Relaxed point defects in ZnSnB2O6 (R-3)

Each is one defect in a periodic cell, named by the atoms that it adds and removes. Nearby atoms may have rearranged, and its site needn't be the most stable one. Unless it was free, the lattice is the bulk crystal's, which may come from another functional.

One O vacancy (B26O77Sn13Zn13), relaxed in r2SCAN:
129
Lattice="2.3632 -9.551 -4.9796 9.453 -2.7288 4.9796 -7.0897 -6.8221 4.9796" pbc="T T T"
Zn 2.378 -9.493 -4.923
Sn -0.004 -10.931 -2.503
Sn 4.705 -10.881 -2.467
Sn 2.162 -6.658 -2.388
B 0.113 -5.621 -1.468
B 0.001 -13.653 -1.282
O -0.673 -12.455 -1.279
O 4.058 -12.449 -1.281
O 1.656 -10.756 -1.29
O 6.382 -10.737 -1.276
O -1 -9.6 -1.279
B 2.339 -9.553 -1.261
B 7.088 -9.556 -1.283
O 3.718 -9.574 -1.234
O 1.653 -8.376 -1.235
O 3.978 -6.63 -1.239
Zn -2.376 -12.293 0.01
Zn 2.353 -12.286 -0.011
Zn 7.087 -12.301 -0.018
Zn 0 -8.243 -0.001
Zn 4.703 -8.17 -0.025
Zn 2.435 -3.978 0.107
O 10.121 -9.778 1.107
O 3.056 -13.833 1.25
O -4.039 -12.092 1.232
O 10.102 -12.146 1.245
O 8.043 -10.938 1.238
B 9.425 -10.943 1.195
O 0.996 -6.763 1.194
B 2.371 -6.804 1.248
O -1.646 -5.644 1.231
O 0.697 -3.925 1.246
O -1.366 -2.733 1.242
B 0.009 -2.728 1.248
O -1.766 -16.171 1.291
B -2.449 -14.959 1.328
O 0.971 -14.987 1.259
B 2.348 -15.014 1.254
O 5.71 -15.004 1.251
O -1.688 -13.805 1.289
O 7.792 -13.847 1.254
O 0.662 -12.123 1.27
O 5.384 -12.124 1.253
O -1.378 -10.891 1.278
B -0.003 -10.92 1.278
O 3.337 -10.902 1.267
B 4.712 -10.923 1.256
O -4.009 -9.702 1.253
O 0.708 -9.741 1.28
O 5.413 -9.737 1.255
O -1.681 -8.026 1.264
O 3.038 -8.003 1.286
O 7.764 -8.037 1.274
B -2.355 -6.827 1.255
O 5.722 -6.805 1.267
B 7.098 -6.834 1.273
O 3.078 -5.617 1.254
O 5.398 -3.919 1.271
O 3.37 -2.665 1.304
O 0.706 -1.544 1.262
O -3.816 -14.912 1.363
Sn 4.717 -13.655 2.469
Sn -0.027 -13.641 2.489
Sn -2.365 -9.55 2.492
Sn 7.075 -9.584 2.455
Sn 2.37 -9.549 2.488
Sn 0.006 -5.46 2.464
Sn 4.748 -5.462 2.489
O 8.785 -9.453 3.643
O 9.048 -7.11 3.645
O 4.044 -17.577 3.677
O 1.371 -16.4 3.678
B 4.733 -16.385 3.695
O 6.109 -16.404 3.707
O -0.674 -15.175 3.712
O 4.053 -15.189 3.675
O 1.644 -13.463 3.702
O 6.37 -13.476 3.69
B -2.403 -12.286 3.726
O -1.021 -12.289 3.714
B 2.357 -12.284 3.698
O 3.732 -12.306 3.689
B 7.08 -12.3 3.695
O -3.084 -11.075 3.722
O 1.69 -11.078 3.708
O 6.415 -11.092 3.697
O -5.4 -9.388 3.718
O -0.707 -9.366 3.711
O 4.039 -9.367 3.7
B -4.715 -8.189 3.72
O -3.339 -8.199 3.726
B -0.005 -8.181 3.697
O 1.374 -8.197 3.69
B 4.749 -8.187 3.703
O 6.13 -8.215 3.701
O -5.401 -6.999 3.711
O -0.674 -6.981 3.682
O 4.078 -6.986 3.707
O -3.064 -5.285 3.702
O 1.667 -5.281 3.682
O 6.423 -5.311 3.708
O 8.503 -4.154 3.704
O -0.985 -4.118 3.684
B 2.368 -4.096 3.695
O 3.747 -4.119 3.7
B 7.129 -4.123 3.7
O 6.447 -2.925 3.688
Zn 2.364 -15.026 4.944
Zn 0 -10.924 4.972
Zn 4.734 -10.915 4.96
Zn -2.393 -6.798 4.998
Zn 2.361 -6.826 4.971
Zn 7.096 -6.85 4.989
O 3.378 -13.617 6.206
B 4.757 -13.626 6.197
O 3.052 -10.756 6.236
B 2.371 -9.559 6.236
O 0.996 -9.545 6.234
O 5.723 -9.534 6.247
O -1.642 -8.353 6.245
O 3.074 -8.376 6.233
O 0.66 -6.664 6.227
O 5.397 -6.676 6.247
B 4.723 -5.476 6.239
O 0.72 -12.478 6.262
B -2.344 -9.529 6.266
Sn 2.407 -12.292 7.446
Sn 0.017 -8.196 7.461
Sn 4.724 -8.2 7.47
